Relaxed structures from a DFT study of these cases:
- an O vacancy with added N near the interface of amorphous Al2O3 on amorphous InGa3Zn2O8
- an O vacancy near the interface of amorphous Al2O3 on amorphous InGa3Zn2O8

They can include metastable forms and reference structures, such as a clean host or a free molecule. Learned potentials proposed many of the starting structures, and made any amorphous part.

A periodic cell (Al52Ga30In10NO157Zn20, charge -1), relaxed in HSE06:
270
Lattice="11 0 0 0 11 0 0 0 25.3497" pbc="T T T"
O 7.857 9.334 0.222
In 2.494 3.888 0.276
Ga 8.379 4.05 0.297
O 0.321 10.013 0.263
Zn 7.418 0.259 0.538
Zn 3.596 0.757 0.691
O 5.65 7.17 0.682
Ga 5.526 5.218 0.897
Ga 9.602 9.159 0.938
Ga 3.438 7.324 0.968
O 3.672 5.457 1.056
O 5.799 3.158 1.155
O 8.976 5.597 1.151
O 1.552 7.816 1.194
In 0.021 6.284 1.31
O 8.932 2.923 1.641
Zn 10.895 3.003 1.577
O 0.339 1.118 1.708
O 2.978 2.374 1.665
O 3.308 10.186 1.749
Zn 1.459 9.779 1.879
O 9.003 10.572 2.135
O 6.312 0.365 2.162
O 0.634 4.554 2.421
O 9.895 7.868 2.367
Ga 6.081 2.108 2.594
O 5.97 5.496 2.746
O 3.956 7.835 2.712
Zn 8.352 6.448 2.811
Ga 10.303 0.466 3.086
O 7.255 8.009 3.109
Ga 5.626 7.277 3.264
Ga 2.829 2.073 3.439
Zn 8.698 3.671 3.356
In 7.311 10.024 3.431
Ga 3.876 9.943 3.455
O 0.394 9.927 3.587
O 4.669 2.556 3.836
Zn 4.765 4.585 3.892
O 0.973 6.798 3.901
O 7.263 2.44 3.975
Ga 10.748 8.165 3.98
O 2.884 0.416 4.138
Ga 1.254 4.871 4.105
O 9.985 1.859 4.294
O 8.67 5.26 4.347
Zn 2.838 7.177 4.262
O 5.444 9.805 4.382
O 1.77 2.994 4.581
O 3.105 5.246 4.664
O 2.979 8.964 4.982
O 8.591 10.671 4.973
O 5.133 7.234 5.104
Zn 1.624 10.392 5.119
Ga 8.3 1.507 5.238
Ga 5.488 2.466 5.544
O 5.884 4.277 5.617
O 10.05 8.049 5.644
O 0.521 4.721 5.839
Zn 10.683 2.941 5.879
Ga 4.636 8.865 5.935
O 6.644 1.187 6.17
In 7.772 4.99 6.245
Zn 4.773 5.895 6.392
O 8.753 2.857 6.514
In 2.439 3.858 6.515
Zn 10.729 6.35 6.603
O 4.05 2.443 6.727
In 9.086 9.565 6.71
O 0.601 10.303 6.7
O 4.538 10.441 6.979
O 7.072 9.167 7.239
Ga 6.301 10.816 7.395
O 0.945 2.489 7.456
O 9.171 5.733 7.487
O 1.32 7.065 7.487
O 6.277 6.024 7.639
O 3.619 5.09 7.729
O 4.214 8.038 7.745
Zn 1.474 0.616 7.782
Ga 0.85 8.758 7.778
O 8.843 0.248 8.096
Ga 4.428 1.905 8.436
In 8.02 2.205 8.493
O 10.101 8.828 8.46
Ga 3.851 9.763 8.637
O 6.103 1.148 8.729
Zn 2.853 6.696 8.72
In 6.152 7.812 8.788
O 3.135 0.716 8.868
Ga 5.397 4.825 8.912
O 2.039 9.488 8.928
O 7.085 3.988 9
Ga 0.349 2.737 9.23
Zn 8.746 5.124 9.254
O 9.627 3.209 9.543
O 4.457 3.283 9.64
O 5.453 9.684 9.628
O 0.252 0.861 9.689
Ga 9.582 10.942 9.803
O 1.587 3.935 9.871
Ga 9.48 7.888 9.907
O 4.819 6.283 9.954
O 7.765 7.273 9.956
Zn 1.934 0.015 10.365
O 10.043 6.221 10.387
Zn 6.268 0.232 10.585
O 8.204 1.003 10.573
O 2.08 6.878 10.655
Ga 3.064 3.313 10.84
O 9.783 9.457 10.968
In 0.699 5.375 11.225
O 2.957 9.754 11.364
O 2.437 1.705 11.512
In 9.151 2.579 11.701
Ga 4.421 6.327 11.768
Zn 7.826 6.284 11.771
Ga 2.172 8.236 11.933
O 5.314 0.97 12.115
O 10.962 3.538 12.081
O 8.143 4.403 12.137
O 3.58 4.614 12.052
O 6.055 6.895 12.395
Zn 3.677 0.081 12.568
O 10.298 1.039 12.803
Ga 1.076 1.485 12.805
Ga 9.835 9.068 12.817
O 8.458 7.846 12.929
O 3.482 7.419 12.99
O 0.598 8.281 13.018
O 0.664 5.617 13.317
O 1.959 0.002 13.529
Ga 6.196 1.77 13.484
O 8.038 2.044 13.625
Ga 6.711 8.202 13.576
O 5.995 3.583 13.753
Al 7.826 4.049 13.847
Zn 4.123 4.065 13.788
O 6.541 9.998 13.845
Al 0.152 4.032 13.866
O 1.382 2.756 14.028
Al 0.669 7.017 14.323
O 9.688 10.01 14.383
Ga 9.437 0.931 14.578
O 9.528 3.982 14.59
O 7.498 5.579 14.741
Al 3.761 7.447 14.827
O 4.203 5.645 15.029
O 5.737 7.566 15.095
O 3.371 9.252 15.107
O 5.539 1.29 15.193
Al 1.998 10.415 15.167
O 2.093 6.782 15.288
O 10.256 7.238 15.323
Al 6.499 10.763 15.404
O 3.321 3.373 15.527
Al 5.9 5.706 15.631
Al 1.489 2.48 15.812
O 0.847 4.272 15.828
Al 2.548 5.085 15.845
Al 8.646 6.476 15.847
Al 9.912 8.963 15.843
O 8.1 0.328 15.945
O 10.56 1.894 15.861
O 2.276 0.906 16.047
O 0.633 9.613 16.043
O 8.252 8.252 16.106
Al 4.829 2.661 16.212
Al 9.82 3.559 16.379
O 5.843 4.079 16.575
O 5.757 9.721 16.598
Al 4.08 9.299 16.747
Al 6.613 8.1 16.843
O 8.157 2.882 16.877
O 9.052 5.178 16.996
O 4.09 7.591 17.038
O 6.824 6.304 17.065
Al 8.05 1.252 17.468
Al 7.366 4.409 17.538
O 2.601 5.265 17.59
O 2.905 10.147 17.627
O 4.328 1.887 17.679
O 1.622 2.553 17.752
Al 1.133 9.596 17.78
Al 2.711 0.98 17.897
Al 2.866 6.934 18.107
O 10.452 3.492 18.177
O 10.283 9.122 18.244
O 6.609 0.672 18.316
Al 1.203 4.347 18.326
O 1.456 7.952 18.258
O 9.457 0.875 18.478
Al 0.03 1.824 18.523
O 6.992 8.584 18.509
O 0.965 0.206 18.575
O 0.162 5.788 18.554
Al 9.518 5.123 18.933
Al 10.83 7.466 19.048
Al 5.13 1.528 19.229
N 7.747 4.361 19.344
O 9.058 6.908 19.299
Al 6.455 10.115 19.319
Al 9.574 10.336 19.37
O 4.83 9.272 19.64
O 3.372 0.867 19.676
O 3.457 6.768 19.743
Al 7.426 7.332 19.693
O 5.945 6.341 19.905
O 1.921 4.268 20.048
O 0.568 1.912 20.243
O 8.048 10.211 20.208
O 5.851 2.777 20.273
Al 6.106 4.622 20.424
Al 1.137 0.162 20.46
O 5.666 0.338 20.54
Al 4.885 7.697 20.478
O 2.195 9.688 20.611
O 9.983 4.744 20.696
Al 3.877 10.412 20.666
Al 2.98 5.477 20.814
O 0.281 7.459 20.761
O 10.551 10.38 20.799
Al 8.481 3.916 21.032
Al 1.415 3.033 21.244
O 6.824 8.202 21.216
O 4.41 4.613 21.365
Al 6.593 1.558 21.564
Al 0.194 5.771 21.63
Al 1.813 8.145 21.567
O 8.297 2.269 21.84
Al 7.762 9.562 21.846
O 7.197 4.821 21.927
O 3.805 8.177 21.85
O 1.966 6.299 21.971
O 2.834 2.429 22.181
O 1.144 0.433 22.25
O 0.684 4.047 22.428
O 3.977 10.879 22.49
Al 4.264 3.365 22.613
Al 10.741 10.273 22.61
O 9.234 9.101 22.746
O 6.956 10.958 22.65
O 5.704 2.379 22.865
Al 2.603 0.855 23.02
O 10.239 6.04 23.095
O 0.929 8.889 23.06
Al 6.753 5.705 23.378
O 5.174 6.336 23.413
Al 4.313 7.805 23.468
Al 5.414 10.728 23.527
Al 8.87 1.961 23.563
Al 9.447 7.502 23.586
O 10.114 0.677 23.854
Al 10.983 4.346 23.981
O 7.751 7.078 23.956
O 5.538 9.031 24.005
O 9.346 3.626 24.086
O 4.14 3.46 24.38
O 2.991 8.018 24.612
O 2.189 0.682 24.683
Al 5.797 2.527 24.735
O 7.571 1.852 24.772
O 6.748 4.604 24.828
Al 1.152 8.468 24.799
O 5.203 0.776 24.927
O 0.623 2.794 25.046
Al 6.711 8.12 25
O 0.99 5.303 25.081
O 10.361 7.829 25.064
Al 0.484 0.909 25.196

A periodic cell (Al52Ga30In10NO157Zn20, charge +4, net moment 1 μB), relaxed in HSE06:
270
Lattice="11 0 0 0 11 0 0 0 25.3497" pbc="T T T"
O 7.955 9.446 0.285
O 0.412 9.931 0.301
Ga 8.492 3.985 0.388
In 2.597 3.887 0.491
O 5.622 7.097 0.471
Zn 7.73 0.385 0.717
Zn 3.709 0.666 0.741
Ga 9.713 9.116 0.928
Ga 3.581 7.311 1.002
Ga 5.595 5.16 1.06
O 5.86 3.143 1.228
O 3.762 5.434 1.208
O 9.162 5.49 1.189
O 1.686 7.759 1.19
In 0.163 6.235 1.277
O 9.096 2.789 1.62
O 3.099 2.276 1.706
Zn 0.041 2.907 1.739
O 3.435 10.062 1.742
O 0.497 1.034 1.815
Zn 1.574 9.697 1.93
O 6.38 0.338 2.139
O 9.131 10.575 2.148
O 0.942 4.489 2.313
O 9.994 7.826 2.315
Ga 6.096 2.046 2.652
O 6.084 5.506 2.828
Zn 8.455 6.412 2.783
O 4.102 7.772 2.769
O 7.325 7.981 2.915
Ga 10.422 0.381 3.187
Zn 8.802 3.532 3.356
Ga 5.754 7.275 3.438
In 7.411 9.981 3.38
Ga 2.9 1.988 3.483
Ga 3.997 9.845 3.47
O 0.505 9.841 3.62
O 1.04 6.74 3.835
O 4.721 2.512 3.89
Zn 4.837 4.533 3.902
O 7.338 2.38 3.964
Ga 10.807 8.103 3.961
O 2.99 0.319 4.13
Ga 1.375 4.838 4.081
O 10.035 1.832 4.3
O 8.791 5.177 4.257
Zn 2.877 7.166 4.274
O 5.588 9.702 4.36
O 1.845 2.974 4.567
O 3.212 5.256 4.717
O 8.659 10.626 4.947
O 3.164 8.889 5.033
Zn 1.781 10.279 5.162
Ga 8.317 1.442 5.255
O 5.417 7.191 5.256
Ga 5.495 2.408 5.616
O 5.931 4.224 5.627
O 10.024 7.972 5.578
Zn 10.711 2.927 5.841
O 0.56 4.706 5.783
Ga 4.87 8.86 6.005
In 7.845 4.912 6.103
O 6.686 1.167 6.233
Zn 4.762 5.799 6.343
O 8.776 2.839 6.487
In 2.416 3.84 6.55
Zn 10.734 6.311 6.565
In 8.979 9.419 6.645
O 0.631 10.298 6.648
O 4.035 2.462 6.754
O 4.616 10.464 6.995
O 6.957 9.051 7.15
O 0.905 2.502 7.433
O 9.127 5.742 7.399
O 1.29 7.085 7.426
Ga 6.391 10.79 7.556
Zn 1.435 0.642 7.717
O 3.602 5.115 7.735
O 6.292 5.904 7.697
Ga 0.818 8.777 7.741
O 4.266 8.02 7.769
O 8.562 0.141 8.06
In 7.948 2.238 8.398
O 10.055 8.876 8.413
Ga 4.376 1.877 8.451
Ga 3.839 9.784 8.594
Zn 2.806 6.797 8.662
O 3.071 0.696 8.841
O 6.077 1.246 8.767
O 6.96 4.142 8.875
Ga 5.161 4.809 8.941
In 6.116 7.797 8.853
O 2.042 9.425 8.908
Ga 0.243 2.752 9.19
Zn 8.742 5.204 9.192
O 9.499 3.24 9.452
O 0.134 0.856 9.586
O 5.506 9.757 9.55
O 4.37 3.256 9.67
Ga 9.477 10.918 9.72
O 1.516 3.932 9.794
O 4.78 6.317 9.945
O 7.763 7.223 9.924
Ga 9.466 7.901 9.863
Zn 1.824 0.019 10.295
O 10.086 6.252 10.269
O 8.16 1.02 10.531
Zn 6.245 0.277 10.599
O 2.085 6.913 10.607
Ga 2.943 3.301 10.824
O 9.701 9.462 10.922
In 0.713 5.419 11.146
O 2.874 9.812 11.324
O 2.324 1.707 11.506
In 9.055 2.585 11.631
Ga 4.287 6.361 11.72
Zn 7.708 6.3 11.75
O 10.867 3.574 11.912
Ga 2.064 8.303 11.852
O 3.422 4.656 11.996
O 5.237 1.007 12.068
O 8.117 4.444 12.11
O 5.936 6.899 12.384
Zn 3.604 0.126 12.517
O 10.231 1.11 12.793
Ga 1.019 1.483 12.832
Ga 9.734 9.055 12.758
O 3.365 7.481 12.911
O 8.354 7.842 12.917
O 0.507 8.28 12.963
O 0.612 5.609 13.281
Ga 6.131 1.811 13.416
O 1.904 0.014 13.534
Ga 6.601 8.235 13.528
O 7.972 2.105 13.595
O 5.921 3.63 13.627
Al 10.966 4.035 13.627
Zn 4.058 4.099 13.695
Al 7.753 4.068 13.802
O 6.465 10.021 13.796
O 1.179 2.832 14.037
Al 0.598 7.022 14.273
O 9.612 10.026 14.306
Ga 9.374 0.96 14.524
O 9.487 4.041 14.582
Al 3.652 7.477 14.667
O 7.448 5.571 14.78
O 4.09 5.691 14.937
O 5.477 1.306 15.11
O 5.6 7.602 15.055
O 3.261 9.213 15.145
Al 1.904 10.416 15.161
O 2.015 6.805 15.282
O 10.182 7.258 15.279
O 3.21 3.386 15.416
Al 6.445 10.785 15.352
Al 5.778 5.797 15.52
Al 9.816 8.993 15.747
Al 1.379 2.484 15.799
Al 2.497 5.091 15.795
Al 8.602 6.525 15.834
O 8.061 0.357 15.875
O 10.48 1.905 15.874
O 2.184 0.913 16.032
Al 4.726 2.67 16.063
O 0.808 4.264 16.127
O 0.517 9.653 16.056
O 8.182 8.264 16.165
O 5.737 4.099 16.336
Al 9.832 3.587 16.352
O 5.73 9.758 16.579
Al 4.049 9.333 16.727
O 8.115 2.938 16.862
Al 6.516 8.126 16.941
O 8.979 5.202 17.047
O 6.698 6.301 17.038
Al 7.243 4.489 17.177
O 4.248 7.724 17.346
Al 8.071 1.274 17.382
O 4.276 1.904 17.548
O 2.694 5.271 17.539
O 2.881 10.18 17.642
O 1.577 2.512 17.789
Al 1.08 9.625 17.774
Al 2.687 0.999 17.857
Al 2.843 6.941 18.035
O 6.593 0.719 18.206
O 10.376 3.506 18.214
Al 1.246 4.329 18.159
O 1.444 7.972 18.188
O 10.271 9.137 18.368
O 9.427 0.897 18.47
O 0.926 0.198 18.637
Al 10.998 1.843 18.561
O 0.277 5.802 18.594
O 6.964 8.674 18.616
Al 9.69 5.117 18.866
Al 5.161 1.617 19.042
N 6.82 4.025 19.049
Al 10.834 7.5 19.007
O 9.02 6.795 19.172
O 5.782 3.44 19.378
Al 6.556 10.312 19.352
Al 9.598 10.398 19.423
O 3.498 0.951 19.631
O 3.351 6.762 19.718
Al 7.562 7.504 19.825
O 1.914 4.204 20.018
O 5.021 9.545 19.975
O 5.948 6.653 20.164
O 0.525 1.887 20.282
Al 4.622 7.852 20.276
O 8.062 10.344 20.284
Al 1.064 0.151 20.496
O 5.94 0.977 20.508
O 9.797 4.757 20.624
O 2.217 9.718 20.607
O 0.242 7.533 20.733
Al 3.792 10.573 20.714
Al 2.886 5.443 20.775
O 10.512 10.396 20.915
Al 1.376 3.023 21.239
O 4.334 4.653 21.499
Al 5.838 5.596 21.533
Al 0.094 5.856 21.515
O 7.576 8.058 21.472
Al 1.802 8.144 21.578
Al 6.886 1.572 21.835
O 3.768 8.093 21.843
O 1.845 6.24 21.929
Al 8.031 9.634 21.932
O 8.466 2.407 22.084
Al 9.018 4.292 22.145
O 7.351 4.998 22.237
O 1.219 0.441 22.273
O 2.783 2.499 22.286
O 0.421 3.972 22.366
O 4.061 10.973 22.463
Al 4.245 3.361 22.729
Al 10.863 10.297 22.733
O 7.047 10.972 22.701
O 5.804 2.544 22.844
O 9.88 6.025 22.815
O 9.393 9.256 22.993
Al 2.648 0.877 23.089
O 5.436 6.401 23.094
O 1.048 8.886 23.076
Al 4.411 7.816 23.449
Al 5.475 10.745 23.546
Al 9.471 7.558 23.579
Al 9.02 1.915 23.718
Al 6.958 5.85 23.767
O 10.252 0.683 23.995
O 9.447 3.699 24.038
O 5.596 9.053 24.009
Al 0.242 4.042 24.096
O 7.869 7.212 24.259
O 4.214 3.513 24.469
O 3.096 7.896 24.588
O 2.279 0.583 24.733
O 7.661 1.917 24.842
Al 5.847 2.558 24.799
Al 1.273 8.396 24.805
O 5.227 0.847 24.87
O 6.856 4.62 24.998
O 1.121 5.231 24.991
O 10.516 7.716 25.005
O 0.731 2.678 25.127
Al 6.76 8.278 25.155
Al 0.611 0.806 25.331

A periodic cell (Al52Ga30In10O158Zn20), relaxed in r2SCAN:
270
Lattice="11 0 0 0 11 0 0 0 25.3497" pbc="T T T"
O 7.882 9.37 0.21
Ga 8.354 3.947 0.297
O 0.31 9.926 0.292
In 2.54 3.903 0.428
Zn 7.54 0.303 0.648
Zn 3.623 0.677 0.697
O 5.621 7.214 0.699
Ga 5.556 5.251 0.939
Ga 9.605 9.103 0.928
Ga 3.46 7.356 1.012
O 3.703 5.48 1.136
O 8.982 5.504 1.135
O 5.835 3.195 1.191
O 1.543 7.75 1.197
In 0.022 6.215 1.272
O 9.005 2.848 1.628
O 3.021 2.295 1.678
Zn 10.951 2.886 1.723
O 3.313 10.09 1.723
O 0.38 1.006 1.784
Zn 1.456 9.715 1.923
O 9.001 10.56 2.123
O 6.292 0.35 2.162
O 0.816 4.479 2.325
O 9.885 7.806 2.325
Ga 6.059 2.092 2.611
O 6.019 5.516 2.78
Zn 8.325 6.395 2.784
O 3.952 7.814 2.784
O 7.278 7.995 3.094
Ga 10.29 0.381 3.171
Zn 8.73 3.634 3.339
Ga 5.642 7.29 3.344
Ga 2.842 2.013 3.459
Ga 3.867 9.856 3.452
In 7.306 10.016 3.453
O 0.389 9.839 3.609
O 7.287 2.429 3.949
O 4.667 2.537 3.856
Zn 4.795 4.575 3.898
O 0.963 6.727 3.856
Ga 10.72 8.079 3.968
O 2.873 0.339 4.118
Ga 1.288 4.817 4.082
O 10.004 1.88 4.275
O 8.72 5.231 4.318
Zn 2.806 7.141 4.334
O 5.441 9.76 4.385
O 1.771 2.951 4.573
O 3.126 5.217 4.667
O 8.686 10.677 4.916
O 2.974 8.919 5.036
Zn 1.623 10.352 5.144
Ga 8.311 1.505 5.232
O 5.177 7.22 5.166
Ga 5.499 2.44 5.564
O 5.907 4.255 5.612
O 10.018 7.981 5.628
O 0.527 4.699 5.817
Zn 10.692 2.92 5.883
Ga 4.648 8.855 5.982
O 6.655 1.129 6.125
In 7.8 4.99 6.237
Zn 4.789 5.853 6.402
O 8.757 2.852 6.509
In 2.439 3.845 6.534
Zn 10.746 6.321 6.605
O 4.051 2.43 6.726
In 9.114 9.555 6.694
O 0.537 10.283 6.677
O 4.542 10.452 6.989
O 7.073 9.149 7.188
O 0.949 2.452 7.439
O 1.362 7.048 7.429
Ga 6.317 10.804 7.425
O 9.202 5.708 7.502
O 6.3 6.013 7.64
O 3.632 5.084 7.737
Zn 1.468 0.567 7.783
O 4.211 8.049 7.786
Ga 0.853 8.727 7.757
O 8.824 0.231 8.088
Ga 4.431 1.918 8.445
O 10.112 8.798 8.446
In 8.033 2.219 8.499
O 6.117 1.18 8.71
Zn 2.879 6.697 8.711
Ga 3.849 9.79 8.664
In 6.17 7.817 8.783
O 3.137 0.736 8.885
Ga 5.431 4.827 8.934
O 2.012 9.544 8.877
O 7.114 4.003 9.054
Ga 0.363 2.744 9.212
Zn 8.755 5.143 9.284
O 9.645 3.226 9.539
O 5.497 9.724 9.601
O 0.242 0.871 9.686
O 4.487 3.294 9.655
O 1.607 3.958 9.819
Ga 9.573 10.948 9.799
O 4.83 6.295 9.947
Ga 9.502 7.897 9.92
O 7.782 7.287 9.96
Zn 1.907 0.051 10.368
O 10.063 6.228 10.39
Zn 6.281 0.259 10.58
O 8.197 1.02 10.564
O 2.078 6.93 10.601
Ga 3.071 3.341 10.822
O 9.798 9.478 10.965
In 0.741 5.391 11.21
O 2.989 9.794 11.3
O 2.436 1.74 11.498
In 9.154 2.607 11.683
Zn 7.835 6.318 11.765
Ga 4.423 6.361 11.757
Ga 2.164 8.291 11.879
O 3.525 4.667 12.037
O 5.299 1.019 12.073
O 10.993 3.544 12.071
O 8.169 4.449 12.114
O 6.06 6.933 12.377
Zn 3.664 0.144 12.53
O 10.281 1.052 12.791
Ga 1.055 1.54 12.776
Ga 9.838 9.127 12.828
O 3.469 7.475 12.946
O 8.466 7.885 12.93
O 0.608 8.338 12.99
O 0.669 5.658 13.308
Ga 6.178 1.823 13.444
O 1.952 0.04 13.487
Ga 6.709 8.263 13.544
O 8.025 2.098 13.614
O 5.972 3.645 13.68
Zn 4.085 4.092 13.765
Al 7.819 4.089 13.817
O 6.553 10.062 13.806
Al 0.153 4.073 13.86
O 1.373 2.784 14.03
Al 0.68 7.078 14.295
O 9.697 10.049 14.412
Ga 9.434 0.967 14.576
O 9.523 4.022 14.578
O 7.498 5.631 14.707
Al 3.75 7.509 14.765
O 4.175 5.7 14.977
O 5.71 7.627 15.047
O 3.376 9.303 15.095
Al 2.005 10.47 15.131
O 5.521 1.341 15.161
O 2.092 6.853 15.283
O 10.278 7.298 15.31
Al 6.494 10.817 15.373
O 3.301 3.426 15.521
Al 5.873 5.785 15.554
Al 1.493 2.519 15.81
O 0.834 4.318 15.833
Al 2.535 5.148 15.837
Al 8.68 6.534 15.779
O 8.088 0.392 15.93
O 10.554 1.934 15.872
Al 9.928 9.013 15.896
O 2.3 0.946 16.042
O 0.668 9.659 16.038
O 8.25 8.285 16.104
Al 4.818 2.71 16.181
Al 9.818 3.614 16.374
O 5.829 4.138 16.477
O 5.774 9.77 16.579
Al 4.094 9.347 16.73
Al 6.613 8.146 16.849
O 8.137 2.955 16.902
O 9.048 5.248 16.964
O 6.765 6.351 17.024
O 4.127 7.649 17.078
Al 7.335 4.545 17.396
Al 8.045 1.306 17.455
O 2.592 5.314 17.591
O 4.354 1.971 17.681
O 2.951 10.198 17.655
O 1.616 2.591 17.756
Al 1.18 9.632 17.765
Al 2.743 1.036 17.9
Al 2.897 6.975 18.124
O 10.42 3.521 18.184
O 10.263 9.137 18.18
O 6.611 0.712 18.311
Al 1.199 4.382 18.329
O 1.466 7.982 18.263
O 9.453 0.896 18.462
Al 0.019 1.851 18.516
O 6.997 8.635 18.524
O 0.971 0.227 18.575
O 0.135 5.798 18.59
Al 9.474 5.106 18.976
Al 10.824 7.488 19.026
O 7.664 4.585 19.132
Al 5.189 1.612 19.226
O 9.054 6.925 19.347
Al 6.467 10.18 19.337
Al 9.578 10.352 19.341
O 3.421 0.953 19.681
Al 7.445 7.422 19.739
O 4.863 9.329 19.71
O 3.482 6.788 19.768
O 6.007 6.375 19.985
O 1.921 4.285 20.068
O 0.567 1.917 20.238
O 6.035 2.862 20.218
O 8.063 10.251 20.217
Al 6.315 4.653 20.439
Al 1.127 0.174 20.458
Al 4.9 7.729 20.517
O 5.721 0.443 20.577
O 2.23 9.739 20.619
O 9.934 4.715 20.682
O 0.312 7.505 20.738
Al 3.902 10.503 20.673
Al 3.021 5.473 20.831
O 10.56 10.36 20.781
Al 1.409 3.034 21.24
O 6.824 8.27 21.272
O 4.458 4.607 21.379
Al 6.687 1.699 21.557
Al 0.175 5.822 21.56
Al 1.851 8.163 21.553
O 3.779 8.167 21.878
Al 7.781 9.63 21.864
O 8.372 2.368 21.975
O 7.312 4.914 21.996
O 1.93 6.258 21.977
Al 8.975 4.225 22.085
O 2.803 2.469 22.248
O 1.128 0.448 22.262
O 0.535 3.975 22.418
O 3.999 10.927 22.496
Al 10.76 10.237 22.599
O 7.045 0.054 22.709
Al 4.255 3.407 22.657
O 9.24 9.109 22.746
O 9.899 5.991 22.827
O 5.732 2.451 22.874
Al 2.592 0.855 23.048
O 0.953 8.875 23.053
Al 6.696 5.769 23.421
O 5.107 6.343 23.444
Al 9.368 7.491 23.547
Al 4.302 7.847 23.497
Al 5.452 10.793 23.526
Al 8.836 1.794 23.597
O 10.113 0.589 23.918
O 9.359 3.624 23.943
O 7.692 7.122 24.014
O 5.535 9.085 24.008
Al 0.134 4.011 24.089
O 4.131 3.481 24.432
O 2.99 8.034 24.643
O 2.19 0.588 24.708
Al 5.779 2.57 24.765
O 6.751 4.611 24.826
Al 1.159 8.423 24.794
O 5.211 0.827 24.929
O 7.605 1.923 24.868
O 0.995 5.215 25.01
O 10.374 7.731 24.991
Al 6.688 8.191 25.042
O 0.613 2.647 25.12
Al 0.496 0.785 25.269
